Relaxed point defects in LaScS3 (Pnma)

Each is one defect in a periodic cell, named by the atoms that it adds and removes. Nearby atoms may have rearranged, and its site needn't be the most stable one. Unless it was free, the lattice is the bulk crystal's, which may come from another functional.

Mg in place of one Sc atom (La16MgS48Sc15, charge -1), loosely relaxed in r2SCAN:
80
Lattice="8.1193 -7.9044 0 8.1193 7.9044 0 0 0 13.5145" pbc="T T T"
S 9.415 -4.899 0.218
S 1.295 -1.032 0.212
S 9.403 -0.978 0.2
S 9.404 2.951 0.2
Sc 5.377 -4.937 0.732
Sc 5.322 -0.969 0.72
Sc 13.494 -0.993 0.728
Sc 5.326 2.945 0.717
S 3.905 -2.979 1.536
S 12.025 -2.952 1.534
S 3.877 0.99 1.535
S 12.035 0.988 1.529
La 8.878 -6.921 2.264
La 8.784 -2.955 2.322
La 8.788 0.983 2.341
La 8.788 4.929 2.323
S 6.569 -4.945 2.926
S 6.552 -0.983 2.911
S 14.697 -0.985 2.913
S 6.552 2.962 2.911
S 10.634 -4.929 3.837
S 2.513 -1.004 3.837
S 10.625 -0.984 3.837
S 10.636 2.951 3.845
La 4.745 -2.954 4.399
La 12.863 -2.953 4.4
La 4.732 0.984 4.387
La 12.876 0.968 4.395
S 7.984 -6.918 5.21
S 7.972 -2.966 5.222
S 7.969 0.986 5.223
S 7.974 4.939 5.22
Sc 9.435 -4.943 6.026
Sc 1.316 -0.987 6.026
Sc 9.431 -0.99 6.029
Sc 9.428 2.965 6.032
S 5.353 -4.947 6.535
S 5.347 -0.991 6.544
S 13.473 -0.985 6.549
S 5.346 2.968 6.541
S 10.889 -2.959 6.981
S 2.774 0.986 6.97
S 10.89 0.988 6.971
S 10.891 4.932 6.972
Sc 6.81 -2.966 7.483
Sc 6.799 0.988 7.479
Sc 14.942 0.987 7.478
Sc 6.813 4.94 7.482
S 8.276 -4.939 8.286
S 8.26 -0.984 8.286
S 8.258 2.959 8.291
S 8.276 6.914 8.286
La 3.36 -0.99 9.136
La 11.509 -0.978 9.114
La 3.354 2.95 9.139
La 11.51 2.961 9.115
S 5.617 -2.981 9.671
S 5.6 0.989 9.674
S 13.746 0.99 9.675
S 5.611 4.956 9.666
S 9.674 -2.949 10.584
S 1.562 0.983 10.633
S 9.66 0.989 10.595
S 9.668 4.923 10.592
La 7.491 -4.944 11.182
La 7.398 -0.994 11.172
La 7.394 2.973 11.174
La 7.485 6.924 11.181
S 4.229 -1.014 11.969
S 12.336 -0.979 11.981
S 4.23 2.988 11.969
S 12.339 2.952 11.985
Sc 10.876 -2.977 12.777
Mg 2.794 0.989 12.756
Sc 10.869 0.987 12.781
Sc 10.877 4.95 12.779
S 6.822 -2.96 13.315
S 6.809 0.987 13.305
S 14.975 0.988 13.313
S 6.823 4.937 13.315

Mg in place of one Sc atom (La16MgS48Sc15, charge +1), relaxed in r2SCAN:
80
Lattice="8.1193 -7.9044 0 8.1193 7.9044 0 0 0 13.5145" pbc="T T T"
S 1.224 -1.16 0.227
S 9.344 -0.832 0.22
S 9.405 2.958 0.243
Sc 5.481 -4.936 0.738
Sc 5.384 -0.99 0.731
Sc 13.56 -0.942 0.738
Sc 5.261 2.96 0.781
S 3.984 -2.986 1.543
S 11.979 -2.85 1.522
S 3.835 0.902 1.516
S 12.105 1.009 1.538
La 8.901 -6.978 2.348
La 8.841 -2.914 2.395
La 8.781 1.034 2.418
La 8.792 4.897 2.401
S 6.687 -4.946 2.912
S 6.605 -0.971 2.909
S 14.731 -1.004 2.919
S 6.487 2.971 2.935
S 10.616 -4.932 3.775
S 2.491 -1.046 3.842
S 10.601 -0.937 3.842
S 10.634 2.958 3.85
La 4.769 -2.968 4.408
La 12.839 -2.941 4.422
La 4.716 0.97 4.402
La 12.892 0.991 4.408
S 7.98 -6.947 5.202
S 7.971 -2.94 5.211
S 7.926 1.016 5.255
S 7.931 4.91 5.254
Sc 9.419 -4.944 5.975
Sc 1.292 -1.033 6.036
Sc 9.405 -0.945 6.038
Sc 9.421 2.967 6.046
S 5.382 -4.947 6.534
S 5.339 -0.987 6.553
S 13.465 -0.99 6.56
S 5.293 2.966 6.554
S 10.867 -2.95 6.936
S 2.751 0.973 6.931
S 10.896 0.999 6.957
S 10.898 4.922 6.967
Sc 6.83 -2.947 7.472
Sc 6.747 1.018 7.528
Sc 14.963 0.969 7.47
Sc 6.758 4.906 7.531
S 8.313 -4.938 8.259
S 8.237 -0.938 8.292
S 8.252 2.959 8.298
S 8.25 6.864 8.288
La 3.378 -0.995 9.106
La 11.521 -0.974 9.073
La 3.281 2.948 9.069
La 11.532 2.951 9.099
S 5.653 -2.988 9.655
S 13.776 0.991 9.656
S 5.531 4.859 9.746
S 5.53 1.075 9.751
S 9.692 -2.842 10.548
S 1.574 0.884 10.585
S 9.708 0.998 10.602
S 9.718 4.922 10.597
La 7.487 -4.957 11.075
La 7.384 -0.967 11.134
La 7.471 6.895 11.144
La 7.579 2.968 11.161
S 4.316 -1.17 11.969
S 12.412 -0.825 11.971
S 12.408 2.963 11.987
S 3.534 2.943 12.334
Mg 2.736 0.536 12.737
Sc 10.842 -2.552 12.757
Sc 10.901 1.102 12.81
Sc 10.905 4.879 12.815
S 6.682 1.074 13.221
S 6.672 4.842 13.21
S 9.743 -4.907 13.294
S 7.011 -3.048 13.333
S 15.12 1.048 13.333
